Relaxed crystal structures

Ca6N3IBr2 (P-3m1), relaxed in r2SCANh:
{"group": "P-3m1", "cell": {"a": 3.736, "c": 20.962}, "sites": [["Ca", "2c", 0, 0, 0.2681], ["Ca", "2d", "1/3", "2/3", 0.0574], ["Ca", "2d", "1/3", "2/3", 0.6171], ["N", "1a", 0, 0, 0], ["N", "2d", "1/3", "2/3", 0.3254], ["I", "1b", 0, 0, 0.5], ["Br", "2d", "1/3", "2/3", 0.8372]]}

Ca3AsN (Pm-3m), relaxed in r2SCANh:
{"group": "Pm-3m", "cell": {"a": 4.739}, "sites": [["Ca", "3c", 0, 0.5, 0.5], ["As", "1a", 0, 0, 0], ["N", "1b", 0.5, 0.5, 0.5]]}

Ca2ZnN2 (I4/mmm), relaxed in r2SCANh:
{"group": "I4/mmm", "cell": {"a": 3.567, "c": 12.521}, "sites": [["Ca", "4e", 0, 0, 0.3364], ["Zn", "2a", 0, 0, 0], ["N", "4e", 0, 0, 0.1452]]}

Ca3PN (Pnma), relaxed in r2SCANh:
{"group": "Pbnm", "cell": {"a": 6.616, "b": 6.701, "c": 9.403}, "sites": [["Ca", "4c", 0.0653, 0.4817, 0.25], ["Ca", "8d", 0.7086, 0.2912, 0.0345], ["P", "4c", 0.9929, 0.0372, 0.25], ["N", "4b", 0.5, 0, 0]]}

LiCaN (Pnma), relaxed in r2SCANh:
{"group": "Pnma", "cell": {"a": 8.439, "b": 3.639, "c": 5.5}, "sites": [["Ca", "4c", 0.3439, 0.25, 0.0255], ["Li", "4c", 0.4531, 0.25, 0.5741], ["N", "4c", 0.0925, 0.25, 0.2395]]}

SrCa2PN (Pnma), relaxed in r2SCANh:
{"group": "Pbnm", "cell": {"a": 6.638, "b": 6.697, "c": 10.112}, "sites": [["Sr", "4c", 0.0727, 0.4888, 0.25], ["Ca", "8d", 0.721, 0.2792, 0.045], ["P", "4c", 0.9692, 0.0265, 0.25], ["N", "4b", 0.5, 0, 0]]}

CaSnN2 (R-3m), relaxed in r2SCANh:
{"group": "R-3m", "cell": {"a": 3.296, "c": 16.51}, "sites": [["Ca", "3a", 0, 0, 0], ["Sn", "3b", 0, 0, 0.5], ["N", "6c", 0, 0, 0.239]]}
